Crystal record: Hf3W3Ge2Si (P-62m)

Hf3W3Ge2Si was built from Ti3Mo3Ge2Si (P-62m; itself a constructed crystal) by replacing Mo by W, then replacing Ti by Hf.

Our DFT code relaxed the cell in r2SCAN, with our DFT code's soft PAW datasets, plane waves to 500 eV, Gaussian smearing of 0.1 eV. A copy was also relaxed with the hybrid HSE06 (our DFT code) and PBEsol (our DFT code).

Computing times, on virtual CPUs of a shared AMD EPYC server
Method | k-points | One run
r2SCAN (our DFT code) | 5×5×9 | 52 s on 1 CPU
r2SCAN (GPAW) | 5×5×9 | not given
PBEsol (our DFT code) | 5×5×9 | 39 s on 1 CPU
SCAN (GPAW) | 5×5×9 | not given
rMS-RPBEl (VASP) | 5×5×9 | not given
HSE06 (our DFT code) | 5×5×9 | 64 s on 6 CPUs
One run is the wall time to compute the 9-atom cell from scratch, at fixed geometry with those k-points, plus any analysis of its bands, orbitals and charges, which differs between methods.

HSE06 tends to make a metal's bands too wide and its moments too large, so a GGA is often nearer to measurement. The density of states is a broadened average over interpolated bands, and can be 20% or more from the value at the Fermi level itself.

The crystal is hexagonal (P-62m). Its primitive cell in POSCAR format:
Hf3W3Ge2Si
1.0
0 6.1607 3.5569
0 -6.1607 3.5569
3.4437 0 0
Si Hf Ge W
1 3 2 3
Direct
0 0 0
0.3903 0 0
0.6097 0.6097 0
0 0.3903 0
0.3333 0.6667 0.5
0.6667 0.3333 0.5
0.7465 0 0.5
0.2535 0.2535 0.5
0 0.7465 0.5

At 0 K, r2SCAN finds no imaginary vibration at the zone centre.

Property | Method and value
Formation energy (eV/atom) | r2SCAN gives −0.459, HSE06 gives −0.463, PBEsol gives −0.485
Volume per atom (Å³) | r2SCAN gives 16.77, HSE06 gives 16.80, PBEsol gives 16.50
Bulk modulus (GPa) | HSE06 gives 197, PBEsol gives 200
Density of states at E_F (states/eV per atom) | r2SCAN gives 0.89, HSE06 gives 0.61, PBEsol gives 0.94
Shear modulus (GPa) | HSE06 gives 98, PBEsol gives 94
Debye temperature from elasticity (K) | HSE06 gives 346, PBEsol gives 338

It has no band gap in r2SCAN, and the states at the Fermi level are mainly W d and Hf d. It has none in HSE06 either.